Relaxed structures: InAs0.6875Sb0.3125/AlAs0.125Sb0.875 on Al0.75Ga0.25Sb(001)

Each layer is strained to the substrate's lattice, and an alloy is one quasirandom cell.

Bulk InAs0.6875Sb0.3125, strained in its (001) plane (11 As, 16 In and 5 Sb atoms), relaxed in r2SCAN+rVV10:
32
Lattice="8.6988 0 0 0 8.6988 0 0 0 12.605" pbc="T T T"
In 0.106 0.09 0.8
In 0.004 4.265 0.871
In 4.234 8.696 0.899
In 4.353 4.344 0.965
Sb 6.544 0.009 2.434
As 2.155 4.335 2.445
As 2.143 0.012 2.454
As 6.549 4.332 2.45
In 2.159 6.53 3.949
In 2.172 2.166 3.966
In 6.536 6.437 4.047
In 6.524 2.255 4.067
As 0.031 2.17 5.514
As 4.315 2.17 5.512
As 0.031 6.529 5.516
As 4.316 6.528 5.514
In 0.005 0.002 7.043
In 0.096 4.349 6.983
In 4.25 4.336 7.003
In 4.345 0.015 7.06
As 2.162 0.021 8.581
As 6.538 0.032 8.578
As 2.159 4.324 8.583
Sb 6.535 4.331 8.595
In 2.171 6.512 10.042
In 2.096 2.184 10.139
In 6.619 2.085 10.249
In 6.523 6.629 10.154
As 0.044 2.185 11.816
Sb 4.322 2.18 11.821
Sb 0.036 6.518 11.813
Sb 4.31 6.512 11.816

A superlattice of the two layers (24 Al, 22 As, 24 In and 26 Sb atoms), relaxed in r2SCAN:
96
Lattice="8.6988 0 0 0 8.6988 0 0 0 37.0566" pbc="T T T"
In 4.264 0.089 0.718
In 0.089 0.007 0.819
In 4.319 4.268 0.787
In 0.029 4.337 0.881
As 2.207 0.014 2.366
Sb 6.497 0.012 2.385
As 2.201 4.332 2.399
As 6.498 4.33 2.355
In 2.179 2.155 3.917
In 2.211 6.54 3.896
In 6.519 2.266 4.011
In 6.487 6.427 3.988
As 0.029 6.529 5.428
As 0.03 2.171 5.468
As 4.318 2.171 5.484
As 4.318 6.525 5.521
In 0.091 4.36 6.942
In 4.25 4.326 6.999
In 0.005 8.691 7.002
In 4.346 0.023 7.055
As 2.154 0.02 8.577
As 6.547 0.034 8.571
As 2.147 4.323 8.571
Sb 6.543 4.335 8.592
In 2.097 2.187 10.149
In 2.17 6.506 10.05
In 6.522 6.637 10.162
In 6.624 2.084 10.259
As 0.045 2.187 11.839
Sb 0.034 6.517 11.834
Sb 4.31 6.51 11.842
Sb 4.325 2.179 11.851
In 0.119 0.092 13.435
In 8.688 4.266 13.514
In 4.216 8.69 13.549
In 4.373 4.347 13.62
As 2.132 0.013 15.132
Sb 6.55 0.008 15.067
As 2.151 4.336 15.078
As 6.559 4.331 15.146
In 2.171 2.193 16.634
In 2.134 6.506 16.619
In 6.528 2.219 16.747
In 6.564 6.47 16.729
As 0.043 2.172 18.233
As 4.308 2.173 18.214
As 4.309 6.528 18.175
As 0.042 6.523 18.278
Al 0.032 4.323 19.522
Al 4.317 4.36 19.454
Al 4.249 8.693 19.51
Al 0.108 0.026 19.57
As 2.206 0.023 20.986
Sb 6.502 0.018 20.974
Sb 2.203 4.336 21.044
Sb 6.496 4.326 20.988
Al 2.189 6.646 22.409
Al 2.28 2.066 22.492
Al 6.516 6.528 22.479
Al 6.406 2.163 22.564
As 4.328 2.149 23.984
Sb 0.01 2.153 23.965
Sb 0.02 6.545 23.977
Sb 4.334 6.541 23.994
Al 4.35 0.104 25.446
Al 4.332 4.238 25.42
Al 8.696 0.007 25.53
Al 0.014 4.341 25.499
Sb 2.194 0.016 27.029
Sb 6.503 0.017 27.029
Sb 2.193 4.33 27.027
Sb 6.505 4.331 27.027
Al 2.175 2.173 28.587
Al 6.524 2.156 28.606
Al 2.19 6.524 28.561
Al 6.508 6.542 28.58
Sb 0.014 2.15 30.14
Sb 4.337 2.15 30.141
Sb 0.013 6.548 30.138
Sb 4.335 6.551 30.136
Al 4.354 4.352 31.63
Al 4.247 0 31.736
Al 8.694 4.334 31.653
Al 0.108 0.017 31.754
As 2.193 0.025 33.195
Sb 6.512 0.019 33.197
Sb 2.189 4.334 33.161
Sb 6.508 4.326 33.199
Al 2.177 6.615 34.575
Al 2.274 2.098 34.67
Al 6.529 6.526 34.703
Al 6.401 2.167 34.791
As 4.3 2.182 36.147
Sb 0.025 2.18 36.151
Sb 0.044 6.516 36.168
Sb 4.312 6.52 36.153
